Relaxed structures from a DFT study of these cases:
- the reaction [C5H7O2]* + MoO2Cl2 → Cl* + [C5H7O2]MoO2Cl* at a full inhibitor layer of acetylacetone (enol) (bound by Hacac → C5H7O2* + ½ H2; 3.3 per nm²) on bare Mo(110)
- MoO2Cl2 adsorbed on a full inhibitor layer of acetylacetone (enol) (bound by Hacac → C5H7O2* + ½ H2; 3.3 per nm²), less one molecule per cell, on bare Mo(110)
- the reaction MoO2Cl2 → MoO2Cl* + Cl* at a full inhibitor layer of acetylacetone (enol) (bound by Hacac → C5H7O2* + ½ H2; 3.3 per nm²), less one molecule per cell, on bare Mo(110)
- MoO2Cl2 adsorbed on a full inhibitor layer of acetylacetone (enol) (bound by Hacac → C5H7O2* + ½ H2; 3.3 per nm²) on bare Mo(110)
- the reaction MoO2Cl2 → MoO2Cl* + Cl* at a full inhibitor layer of acetylacetone (enol) (bound by Hacac → C5H7O2* + ½ H2; 3.3 per nm²) on bare Mo(110)
- the reaction MoO2Cl2 → MoOCl2* + O* at a full inhibitor layer of acetylacetone (enol) (bound by Hacac → C5H7O2* + ½ H2; 3.3 per nm²) on bare Mo(110)

They can include metastable forms and reference structures, such as a clean host or a free molecule. Learned potentials proposed many of the starting structures, and made any amorphous part.

A slab (C25H35Mo88O10), relaxed in r2SCAN+rVV10 with the first 44 atoms held:
158
Lattice="12.9631 0 0 -6.1003 11.8623 0 0 0 25" pbc="T T F"
Mo 6.482 0 6
Mo 9.15 0.539 6
Mo 11.819 1.078 6
Mo 1.525 1.618 6
Mo 4.194 2.157 6
Mo 6.863 2.696 6
Mo 9.532 3.235 6
Mo -0.762 3.774 6
Mo 1.906 4.314 6
Mo 4.575 4.853 6
Mo 7.244 5.392 6
Mo -3.05 5.931 6
Mo -0.381 6.47 6
Mo 2.288 7.01 6
Mo 4.957 7.549 6
Mo 7.625 8.088 6
Mo -2.669 8.627 6
Mo 0 9.166 6
Mo 2.669 9.706 6
Mo 5.338 10.245 6
Mo -4.957 10.784 6
Mo -2.288 11.323 6
Mo 0 0 8.223
Mo 2.669 0.539 8.223
Mo 5.338 1.078 8.223
Mo 8.007 1.618 8.223
Mo 10.676 2.157 8.223
Mo 0.381 2.696 8.223
Mo 3.05 3.235 8.223
Mo 5.719 3.774 8.223
Mo 8.388 4.314 8.223
Mo -1.906 4.853 8.223
Mo 0.763 5.392 8.223
Mo 3.431 5.931 8.223
Mo 6.1 6.47 8.223
Mo 8.769 7.01 8.223
Mo -1.525 7.549 8.223
Mo 1.144 8.088 8.223
Mo 3.813 8.627 8.223
Mo 6.482 9.166 8.223
Mo -3.813 9.706 8.223
Mo -1.144 10.245 8.223
Mo 1.525 10.784 8.223
Mo 4.194 11.323 8.223
Mo 9.146 0.514 10.433
Mo 11.813 1.073 10.429
Mo 6.859 2.661 10.405
Mo 9.521 3.27 10.449
Mo 1.899 4.327 10.379
Mo 7.633 8.065 10.4
Mo -2.691 8.636 10.394
Mo 1.545 1.607 10.452
Mo 4.216 2.151 10.487
Mo -0.76 3.771 10.46
Mo 4.575 4.854 10.508
Mo 7.252 5.386 10.461
Mo -3.038 5.936 10.488
Mo -0.376 6.475 10.46
Mo 2.279 7.029 10.493
Mo 4.965 7.545 10.461
Mo 0.014 9.198 10.459
Mo 2.671 9.697 10.516
Mo 5.347 10.244 10.453
Mo -4.968 10.793 10.499
Mo -2.289 11.318 10.459
Mo 0.399 11.849 10.49
Mo -1.512 7.713 12.457
Mo 0.001 0.082 12.612
Mo 5.242 1.105 12.611
Mo 10.708 2.12 12.565
Mo 0.383 2.802 12.596
Mo 2.892 3.224 12.64
Mo 8.303 4.266 12.586
Mo 0.781 5.419 12.615
Mo 3.516 5.817 12.633
Mo 3.775 8.625 12.615
Mo 6.447 9.066 12.64
Mo -3.819 9.692 12.591
Mo 2.598 0.601 12.689
Mo 8.078 1.632 12.669
Mo 6.161 6.54 12.655
Mo 8.79 6.953 12.714
Mo 1.133 8.03 12.725
Mo -1.139 10.296 12.665
Mo 1.485 10.817 12.681
Mo 4.178 11.301 12.665
Mo 5.874 3.727 12.753
Mo -1.757 4.928 12.875
O 9.461 5.27 14.109
O 5.783 10.936 14.066
O 8.809 0.003 14.197
O -1.318 3.142 14.158
O 1.412 0.121 14.335
O 5.175 2.368 14.291
O 4.891 6.312 14.251
O 0.657 6.54 14.368
C -1.707 6.742 14.42
O 2.526 8.414 14.378
C 3.766 4.258 14.502
C 5.124 4.925 14.529
H -1.419 7.859 14.451
C 9.417 2.313 14.632
C 3.858 2.786 14.607
C 7.717 9.615 14.58
O 0.261 10.302 14.551
C -4.242 10.676 14.558
C 10.856 2.074 14.672
C -0.548 5.93 14.718
C -3.161 6.554 14.683
C 6.267 9.763 14.668
C 8.45 1.24 14.764
H 9.05 3.257 15.036
H 8.04 8.745 15.139
H 3.025 4.693 15.184
H -2.339 11.173 15.337
H 6.545 0.801 15.639
H -0.428 1.073 15.566
C -3.197 10.57 15.618
C 2.322 8.342 15.661
H -2.857 9.536 15.69
H 3.338 1.094 15.841
C 11.499 1.33 15.794
C 5.886 4.781 15.83
H 6.874 5.237 15.753
H 4.479 9.507 15.795
C 0.437 10.018 15.803
C 7.519 1.185 15.923
C 3.311 2.177 15.866
H 0.338 4.333 15.864
C 5.555 9.39 15.924
H 10.947 0.413 16.001
H 2.27 2.473 16.004
C -0.424 5.108 15.969
H 4.009 7.07 15.962
H 6.013 3.729 16.076
C 9.259 6.72 16.076
H 8.168 6.77 16.09
H -1.37 4.626 16.216
H 5.771 8.354 16.186
H 7.381 2.191 16.319
C 1.386 9.13 16.309
H 2.468 6.433 16.52
C 3.084 7.338 16.459
H -3.319 7.643 16.512
H -0.918 11.548 16.537
H 5.335 5.266 16.649
H -3.565 10.894 16.603
H 7.946 0.559 16.717
H 11.478 1.955 16.697
H 3.895 2.525 16.729
H 9.573 5.893 16.727
H -0.141 5.772 16.796
H 5.872 10.035 16.755
C -0.449 10.626 16.86
H -1.231 9.926 17.16
H 1.353 8.998 17.384
H 3.27 7.69 17.474
H 0.153 10.835 17.745

A slab (C25Cl2H35Mo89O12), relaxed in r2SCAN+rVV10 with the first 44 atoms held:
163
Lattice="12.9631 0 0 -6.1003 11.8623 0 0 0 27.5" pbc="T T F"
Mo 6.482 0 6
Mo 9.15 0.539 6
Mo 11.819 1.078 6
Mo 1.525 1.618 6
Mo 4.194 2.157 6
Mo 6.863 2.696 6
Mo 9.532 3.235 6
Mo -0.762 3.774 6
Mo 1.906 4.314 6
Mo 4.575 4.853 6
Mo 7.244 5.392 6
Mo -3.05 5.931 6
Mo -0.381 6.47 6
Mo 2.288 7.01 6
Mo 4.957 7.549 6
Mo 7.625 8.088 6
Mo -2.669 8.627 6
Mo 0 9.166 6
Mo 2.669 9.706 6
Mo 5.338 10.245 6
Mo -4.957 10.784 6
Mo -2.288 11.323 6
Mo 0 0 8.223
Mo 2.669 0.539 8.223
Mo 5.338 1.078 8.223
Mo 8.007 1.618 8.223
Mo 10.676 2.157 8.223
Mo 0.381 2.696 8.223
Mo 3.05 3.235 8.223
Mo 5.719 3.774 8.223
Mo 8.388 4.314 8.223
Mo -1.906 4.853 8.223
Mo 0.763 5.392 8.223
Mo 3.431 5.931 8.223
Mo 6.1 6.47 8.223
Mo 8.769 7.01 8.223
Mo -1.525 7.549 8.223
Mo 1.144 8.088 8.223
Mo 3.813 8.627 8.223
Mo 6.482 9.166 8.223
Mo -3.813 9.706 8.223
Mo -1.144 10.245 8.223
Mo 1.525 10.784 8.223
Mo 4.194 11.323 8.223
Mo 9.134 0.521 10.414
Mo 11.802 1.064 10.387
Mo 1.55 1.607 10.441
Mo 6.849 2.669 10.411
Mo 9.502 3.275 10.435
Mo 1.905 4.341 10.396
Mo -3 5.944 10.443
Mo 7.674 8.07 10.405
Mo -2.663 8.631 10.444
Mo 5.361 10.236 10.444
Mo 4.22 2.153 10.472
Mo -0.753 3.77 10.452
Mo 4.583 4.865 10.519
Mo 7.253 5.396 10.46
Mo -0.398 6.495 10.462
Mo 2.288 7.036 10.511
Mo 4.958 7.534 10.463
Mo -0.002 9.201 10.492
Mo 2.688 9.724 10.493
Mo -4.948 10.793 10.494
Mo -2.287 11.315 10.462
Mo 0.395 11.86 10.477
Mo 10.662 2.158 12.516
Mo -0.055 0.106 12.588
Mo 5.229 1.141 12.589
Mo 8.04 1.644 12.642
Mo 0.326 2.697 12.567
Mo 8.316 4.304 12.584
Mo 0.727 5.41 12.628
Mo 8.857 7.015 12.649
Mo 6.464 9.07 12.562
Mo -1.133 10.327 12.631
Mo 2.599 0.589 12.684
Mo 2.91 3.307 12.655
Mo 5.828 3.764 12.741
Mo 6.119 6.529 12.669
Mo -1.432 7.624 12.727
Mo 1.264 8.056 12.652
Mo 3.893 8.749 12.659
Mo -3.809 9.758 12.697
Mo 1.516 10.844 12.732
Mo 4.179 11.393 12.653
Mo 3.523 6.001 12.78
Mo -1.858 4.964 12.867
O 1.307 3.823 13.835
O -1.346 3.215 14.049
O 1.668 6.534 14.005
O 9.332 5.475 14.114
O 8.799 0.13 14.197
O 2.356 9.113 14.232
O 5.648 11.31 14.172
O 1.291 0.297 14.283
O 5.167 2.362 14.289
O 5.062 6.316 14.401
C 7.509 9.792 14.396
O 0.109 10.696 14.416
C 9.382 2.464 14.519
C 3.869 4.313 14.488
C 10.813 2.223 14.645
C 3.878 2.846 14.591
C 5.244 4.908 14.599
C -2.92 7.707 14.557
C 6.018 10.028 14.553
C 8.424 1.389 14.738
C 8.974 6.71 14.729
O -0.507 8.017 14.683
C -4.473 10.873 14.695
H 9.02 3.418 14.91
H -3.302 8.688 14.876
Mo -0.269 6.015 14.956
H 7.738 8.924 15.004
H 3.111 4.785 15.123
C -1.645 7.498 15.348
C 2.236 9.004 15.549
H -0.51 1.276 15.644
H 3.151 1.152 15.659
H 3.903 7.67 15.664
C 0.289 10.534 15.691
H 6.564 1.192 15.812
C 11.415 1.552 15.827
C 3.213 2.227 15.775
H 7.076 6.662 15.788
H 2.202 2.621 15.882
C 5.909 4.57 15.922
H 6.994 4.563 15.87
C 5.52 9.731 15.939
C 7.611 1.403 15.987
C 8.145 6.709 15.975
H 4.463 9.977 16.025
H 4.875 0.102 16.103
H 10.846 0.662 16.088
C -4.055 10.867 16.147
H 5.598 3.579 16.24
C 3.042 7.984 16.247
H 5.68 8.691 16.212
C 1.33 9.787 16.236
H -3.115 11.364 16.335
H 7.675 2.397 16.429
Cl -1.865 4.817 16.376
H 2.413 7.095 16.386
H 8.351 7.623 16.534
H -3.993 9.852 16.536
H 8.446 5.878 16.618
H 6.061 10.368 16.649
C -0.69 11.168 16.615
H 8.027 0.69 16.706
H 11.381 2.265 16.658
H 3.769 2.455 16.694
Cl 1.159 5.236 16.747
H 5.593 5.289 16.687
H -4.825 11.399 16.719
C -1.731 7.87 16.809
H -2.208 8.843 16.936
H -1.405 10.432 16.976
H 3.344 8.322 17.239
H -2.321 7.126 17.339
H -0.736 7.894 17.26
H 1.347 9.707 17.316
H -0.182 11.574 17.49

A slab (C25Cl2H35Mo89O12), relaxed in r2SCAN+rVV10 with the first 44 atoms held:
163
Lattice="12.9631 0 0 -6.1003 11.8623 0 0 0 27.5" pbc="T T F"
Mo 6.482 0 6
Mo 9.15 0.539 6
Mo 11.819 1.078 6
Mo 1.525 1.618 6
Mo 4.194 2.157 6
Mo 6.863 2.696 6
Mo 9.532 3.235 6
Mo -0.762 3.774 6
Mo 1.906 4.314 6
Mo 4.575 4.853 6
Mo 7.244 5.392 6
Mo -3.05 5.931 6
Mo -0.381 6.47 6
Mo 2.288 7.01 6
Mo 4.957 7.549 6
Mo 7.625 8.088 6
Mo -2.669 8.627 6
Mo 0 9.166 6
Mo 2.669 9.706 6
Mo 5.338 10.245 6
Mo -4.957 10.784 6
Mo -2.288 11.323 6
Mo 0 0 8.223
Mo 2.669 0.539 8.223
Mo 5.338 1.078 8.223
Mo 8.007 1.618 8.223
Mo 10.676 2.157 8.223
Mo 0.381 2.696 8.223
Mo 3.05 3.235 8.223
Mo 5.719 3.774 8.223
Mo 8.388 4.314 8.223
Mo -1.906 4.853 8.223
Mo 0.763 5.392 8.223
Mo 3.431 5.931 8.223
Mo 6.1 6.47 8.223
Mo 8.769 7.01 8.223
Mo -1.525 7.549 8.223
Mo 1.144 8.088 8.223
Mo 3.813 8.627 8.223
Mo 6.482 9.166 8.223
Mo -3.813 9.706 8.223
Mo -1.144 10.245 8.223
Mo 1.525 10.784 8.223
Mo 4.194 11.323 8.223
Mo 9.163 0.535 10.444
Mo 11.791 1.075 10.443
Mo 6.865 2.674 10.41
Mo 1.898 4.316 10.427
Mo -3.013 5.922 10.447
Mo -0.36 6.469 10.445
Mo 7.653 8.069 10.401
Mo -2.686 8.639 10.398
Mo 0.009 9.182 10.423
Mo 5.348 10.237 10.446
Mo -2.285 11.319 10.43
Mo 6.491 0.007 10.472
Mo 1.551 1.606 10.463
Mo 4.208 2.148 10.512
Mo 9.527 3.251 10.453
Mo -0.755 3.762 10.454
Mo 4.562 4.846 10.526
Mo 7.275 5.401 10.452
Mo 2.266 6.99 10.527
Mo 4.965 7.539 10.473
Mo 2.662 9.687 10.497
Mo -4.969 10.8 10.498
Mo -1.569 7.696 12.434
Mo 0.321 2.667 12.504
Mo 12.919 0.076 12.625
Mo 5.248 1.103 12.616
Mo 8.34 4.307 12.558
Mo 3.742 8.625 12.605
Mo 6.498 9.077 12.625
Mo -3.802 9.748 12.623
Mo -1.142 10.297 12.603
Mo 1.468 10.81 12.576
Mo 4.149 11.281 12.644
Mo 8.09 1.639 12.676
Mo 5.897 3.743 12.695
Mo -1.859 4.861 12.722
Mo 3.538 5.826 12.684
Mo 6.177 6.536 12.655
Mo 8.84 6.995 12.724
Mo 1.043 8.061 12.724
Mo 2.602 0.515 12.754
Mo 10.711 2.194 12.775
Mo 2.916 3.29 12.77
Mo 0.733 5.423 12.763
O 5.763 10.802 14.005
O 9.486 5.288 14.103
O 2.548 11.845 14.078
O 0.411 9.786 14.215
O 5.371 2.395 14.253
O 4.987 6.337 14.291
O 0.309 6.781 14.281
O 1.266 0.256 14.36
O 2.644 8.175 14.392
C 5.298 4.958 14.523
C -0.994 6.184 14.521
C -2.157 7.178 14.476
C 7.778 9.668 14.488
Cl 1.152 3.589 14.555
C 3.972 4.261 14.573
C 6.31 9.673 14.644
C 8.248 1.191 14.727
C 9.343 2.172 14.741
C 4.087 2.798 14.657
C 9.489 6.576 14.742
C -4.336 10.871 14.709
C 10.686 1.694 15.107
H -1.996 8.079 15.081
H 8.176 8.834 15.058
H 9.059 3.134 15.163
H 3.29 4.695 15.308
C 0.439 9.687 15.533
H 6.414 0.537 15.598
H 7.197 4.939 15.58
H -1.319 10.861 15.569
H 4.026 11.481 15.561
C 2.399 8.179 15.669
O 11.447 2.651 15.793
C 6.142 4.766 15.767
H 4.582 9.273 15.823
C 10.743 0.427 15.927
C 7.348 1.005 15.896
C 3.673 2.104 15.926
C -0.926 5.63 15.928
C 5.667 9.229 15.912
H 11.765 0.079 16.017
H 4.17 1.136 15.953
H 2.6 1.953 16.019
H 6.035 3.745 16.127
H -1.789 5.004 16.148
H -0.018 5.068 16.1
C 8.867 6.671 16.107
H 7.786 6.784 16.081
H 4.06 6.918 16.143
H 5.95 8.196 16.111
C -3.814 10.865 16.125
C 1.396 8.974 16.22
H 7.113 1.976 16.331
C -0.733 10.245 16.252
H -3.06 11.614 16.321
H -3.427 9.885 16.392
H 5.804 5.443 16.562
H 2.473 6.296 16.609
H -0.925 6.476 16.629
C 3.096 7.2 16.551
H -3.681 7.542 16.618
H -1.371 9.439 16.621
H 7.837 0.391 16.662
H 9.108 5.796 16.72
H 4.008 2.678 16.799
H 5.97 9.848 16.765
H -4.663 11.088 16.782
H 10.376 0.675 16.937
H -0.43 10.835 17.12
H 1.259 8.907 17.292
Mo -0.586 2.501 17.441
O 0.676 3.622 17.59
H 3.201 7.588 17.564
O 0.028 0.972 17.83
Cl 10.76 3.045 18.962

A slab (C25Cl2H35Mo89O12), relaxed in r2SCAN+rVV10 with the first 44 atoms held:
163
Lattice="12.9631 0 0 -6.1003 11.8623 0 0 0 27.5" pbc="T T F"
Mo 6.482 0 6
Mo 9.15 0.539 6
Mo 11.819 1.078 6
Mo 1.525 1.618 6
Mo 4.194 2.157 6
Mo 6.863 2.696 6
Mo 9.532 3.235 6
Mo -0.762 3.774 6
Mo 1.906 4.314 6
Mo 4.575 4.853 6
Mo 7.244 5.392 6
Mo -3.05 5.931 6
Mo -0.381 6.47 6
Mo 2.288 7.01 6
Mo 4.957 7.549 6
Mo 7.625 8.088 6
Mo -2.669 8.627 6
Mo 0 9.166 6
Mo 2.669 9.706 6
Mo 5.338 10.245 6
Mo -4.957 10.784 6
Mo -2.288 11.323 6
Mo 0 0 8.223
Mo 2.669 0.539 8.223
Mo 5.338 1.078 8.223
Mo 8.007 1.618 8.223
Mo 10.676 2.157 8.223
Mo 0.381 2.696 8.223
Mo 3.05 3.235 8.223
Mo 5.719 3.774 8.223
Mo 8.388 4.314 8.223
Mo -1.906 4.853 8.223
Mo 0.763 5.392 8.223
Mo 3.431 5.931 8.223
Mo 6.1 6.47 8.223
Mo 8.769 7.01 8.223
Mo -1.525 7.549 8.223
Mo 1.144 8.088 8.223
Mo 3.813 8.627 8.223
Mo 6.482 9.166 8.223
Mo -3.813 9.706 8.223
Mo -1.144 10.245 8.223
Mo 1.525 10.784 8.223
Mo 4.194 11.323 8.223
Mo 11.78 1.061 10.443
Mo 6.856 2.673 10.393
Mo -0.747 3.779 10.431
Mo 1.901 4.328 10.438
Mo -3.021 5.923 10.449
Mo 7.652 8.069 10.364
Mo -2.687 8.633 10.39
Mo 0.016 9.185 10.44
Mo -2.278 11.307 10.434
Mo 6.491 0.003 10.458
Mo 9.152 0.526 10.466
Mo 1.547 1.596 10.469
Mo 4.207 2.159 10.492
Mo 9.519 3.245 10.454
Mo 4.561 4.85 10.532
Mo 7.265 5.397 10.459
Mo -0.357 6.481 10.457
Mo 4.951 7.539 10.481
Mo 2.66 9.699 10.512
Mo 5.363 10.239 10.452
Mo -4.961 10.795 10.491
Mo 2.269 6.984 10.555
Mo 0.294 2.654 12.486
Mo -1.559 7.706 12.471
Mo 5.258 1.089 12.594
Mo 10.696 2.222 12.625
Mo 8.348 4.285 12.576
Mo 6.197 6.579 12.615
Mo 3.795 8.694 12.623
Mo 6.52 9.077 12.599
Mo -3.839 9.741 12.599
Mo -1.129 10.292 12.576
Mo 1.492 10.841 12.612
Mo 12.896 0.098 12.694
Mo 2.624 0.543 12.707
Mo 8.084 1.602 12.657
Mo 2.95 3.303 12.745
Mo 5.903 3.709 12.707
Mo -1.854 4.878 12.68
Mo 3.566 5.839 12.736
Mo 8.816 6.986 12.696
Mo 4.213 11.209 12.74
Mo 0.681 5.427 12.816
Mo 1.023 8.057 12.799
O 8.817 0.095 14.124
O 9.515 5.348 14.067
O 5.397 2.312 14.269
O 5.091 6.243 14.282
O 2.734 7.876 14.34
O 0.606 9.73 14.257
O 5.711 11.194 14.329
O 1.374 0.288 14.354
O 0.433 6.693 14.424
Cl 1.193 3.526 14.524
C 5.371 4.866 14.546
C -1.955 7.111 14.533
C 7.681 9.765 14.506
H 10.552 2.944 14.649
C 4.028 4.194 14.572
C -0.85 6.093 14.613
C 6.211 9.919 14.61
C -4.273 10.849 14.575
C 8.927 1.452 14.655
C 4.114 2.73 14.661
C -3.341 6.634 14.706
C 10.33 1.876 14.906
H 7.997 8.899 15.076
H -1.743 7.997 15.15
H 3.338 4.633 15.294
H 6.944 1.551 15.541
C 2.524 7.978 15.631
C 0.845 9.817 15.556
H -2.478 11.374 15.606
H 7.239 4.855 15.655
H 5.753 8.147 15.712
C -3.339 10.732 15.747
H -0.297 11.598 15.666
H 2.676 1.561 15.836
C 7.988 1.693 15.808
C 6.176 4.692 15.816
C 5.567 9.219 15.774
H 4.488 9.379 15.759
H -2.987 9.703 15.834
C 3.638 2.06 15.931
H 7.839 6.771 15.94
C 11.047 1.472 16.012
H -1.735 4.708 16.03
C -0.88 5.382 15.957
C 8.925 6.758 16.03
H 8.112 2.727 16.129
H 4.38 1.318 16.227
H 6.048 3.682 16.199
H 0.024 4.821 16.165
H 4.08 6.627 16.179
C 1.719 8.967 16.198
C 0.018 10.784 16.32
O -0.878 2.192 16.391
H 3.874 11.52 16.425
H 2.438 6.073 16.533
C 3.105 6.946 16.53
H -3.729 7.69 16.505
H 5.827 5.393 16.585
H 8.237 1.048 16.657
H 3.548 2.791 16.736
H 9.208 5.943 16.708
H -0.987 6.145 16.74
H 5.959 9.585 16.731
H -0.88 10.291 16.704
H -3.846 11.017 16.678
C 10.704 0.32 16.885
H 5.513 11.62 17.101
H 0.564 11.186 17.172
H 1.721 9.017 17.28
H 3.165 7.31 17.554
H 10.318 0.694 17.84
O 1.431 3.47 17.765
Mo 0.289 2.221 17.927
O 0.993 0.704 18.231
Cl -1.244 2.757 19.542

A slab (C25H35Mo88O10), relaxed in r2SCAN+rVV10 with the first 44 atoms held:
158
Lattice="12.9631 0 0 -6.1003 11.8623 0 0 0 25" pbc="T T F"
Mo 6.482 0 6
Mo 9.15 0.539 6
Mo 11.819 1.078 6
Mo 1.525 1.618 6
Mo 4.194 2.157 6
Mo 6.863 2.696 6
Mo 9.532 3.235 6
Mo -0.762 3.774 6
Mo 1.906 4.314 6
Mo 4.575 4.853 6
Mo 7.244 5.392 6
Mo -3.05 5.931 6
Mo -0.381 6.47 6
Mo 2.288 7.01 6
Mo 4.957 7.549 6
Mo 7.625 8.088 6
Mo -2.669 8.627 6
Mo 0 9.166 6
Mo 2.669 9.706 6
Mo 5.338 10.245 6
Mo -4.957 10.784 6
Mo -2.288 11.323 6
Mo 0 0 8.223
Mo 2.669 0.539 8.223
Mo 5.338 1.078 8.223
Mo 8.007 1.618 8.223
Mo 10.676 2.157 8.223
Mo 0.381 2.696 8.223
Mo 3.05 3.235 8.223
Mo 5.719 3.774 8.223
Mo 8.388 4.314 8.223
Mo -1.906 4.853 8.223
Mo 0.763 5.392 8.223
Mo 3.431 5.931 8.223
Mo 6.1 6.47 8.223
Mo 8.769 7.01 8.223
Mo -1.525 7.549 8.223
Mo 1.144 8.088 8.223
Mo 3.813 8.627 8.223
Mo 6.482 9.166 8.223
Mo -3.813 9.706 8.223
Mo -1.144 10.245 8.223
Mo 1.525 10.784 8.223
Mo 4.194 11.323 8.223
Mo 11.815 1.071 10.441
Mo 6.864 2.668 10.397
Mo 9.499 3.262 10.428
Mo -0.737 3.77 10.418
Mo 1.879 4.313 10.411
Mo -3.037 5.934 10.447
Mo 7.646 8.076 10.407
Mo -2.698 8.646 10.417
Mo 5.349 10.229 10.446
Mo 9.157 0.517 10.455
Mo 1.535 1.604 10.453
Mo 4.228 2.169 10.457
Mo 4.572 4.856 10.523
Mo 7.245 5.396 10.484
Mo -0.363 6.477 10.464
Mo 2.274 6.996 10.527
Mo 4.95 7.544 10.476
Mo 0.003 9.188 10.454
Mo 2.658 9.693 10.518
Mo -4.973 10.791 10.475
Mo -2.305 11.31 10.459
Mo 0.402 11.859 10.465
Mo 10.712 2.221 12.469
Mo -1.563 7.687 12.535
Mo -0.01 0.052 12.647
Mo 2.724 0.612 12.609
Mo 5.292 1.089 12.588
Mo 2.91 3.228 12.625
Mo 8.322 4.268 12.6
Mo -1.853 4.887 12.629
Mo 3.772 8.678 12.643
Mo 6.426 9.026 12.622
Mo -1.14 10.247 12.602
Mo 1.513 10.848 12.621
Mo 8.122 1.61 12.706
Mo 0.379 2.694 12.718
Mo 0.666 5.398 12.692
Mo 3.489 5.809 12.655
Mo 6.144 6.537 12.661
Mo 8.823 6.998 12.708
Mo -3.875 9.711 12.695
Mo 4.228 11.211 12.717
Mo 5.889 3.678 12.758
Mo 1.02 8.058 12.792
O 9.541 5.289 14.041
O -4.533 11.493 14.049
O 8.925 0.162 14.161
O 0.525 9.795 14.236
O 5.264 2.262 14.311
H 10.62 3.044 14.349
O 4.92 6.178 14.265
O 5.733 11.214 14.288
O 0.503 6.567 14.365
O 2.64 7.998 14.374
C 3.797 4.101 14.54
C 10.546 1.951 14.641
C 3.928 2.636 14.582
C 5.142 4.792 14.556
C -0.767 5.936 14.563
C -1.862 6.972 14.598
C 9.137 1.5 14.691
C -3.268 6.535 14.727
C 6.027 9.911 14.693
C -4.346 10.266 14.725
O -0.108 2.131 14.777
C 7.396 9.498 14.798
H 3.047 4.492 15.235
C 11.767 1.683 15.302
H -1.62 7.82 15.256
H 7.51 8.569 15.345
C 0.721 9.892 15.546
H 3.414 0.83 15.621
C 2.353 8.022 15.648
H 4.074 9.725 15.551
H -2.467 10.75 15.574
H -0.412 11.701 15.584
H 7.231 1.606 15.711
C 3.316 1.905 15.743
H 0.169 4.369 15.741
H 6.946 4.933 15.744
H 2.253 2.138 15.827
C -0.672 5.061 15.799
H 5.134 8.326 15.827
C 5.096 9.412 15.763
C 8.292 1.771 15.904
H -1.583 4.473 15.932
C 5.908 4.628 15.852
C -3.413 10.315 15.886
H 7.916 6.549 15.97
H 3.879 6.618 16.143
C 9.001 6.556 16.06
H 8.421 2.817 16.189
H 5.904 3.584 16.159
C 1.513 8.983 16.213
H -3.214 9.304 16.236
C -0.016 10.958 16.28
H 2.233 6.105 16.51
C 2.921 6.959 16.521
H 12.757 0.341 16.632
C 11.885 0.997 16.621
H 5.446 5.226 16.65
H -3.676 7.449 16.613
H 3.826 2.194 16.673
H -0.553 5.707 16.68
H 9.303 5.69 16.665
H 5.383 9.832 16.736
H -3.823 10.899 16.723
H 10.986 0.426 16.848
H 8.604 1.145 16.753
H -0.846 10.538 16.855
H 0.648 11.455 16.988
H 1.476 9.014 17.296
H 12.022 1.758 17.398
H 3.013 7.302 17.552
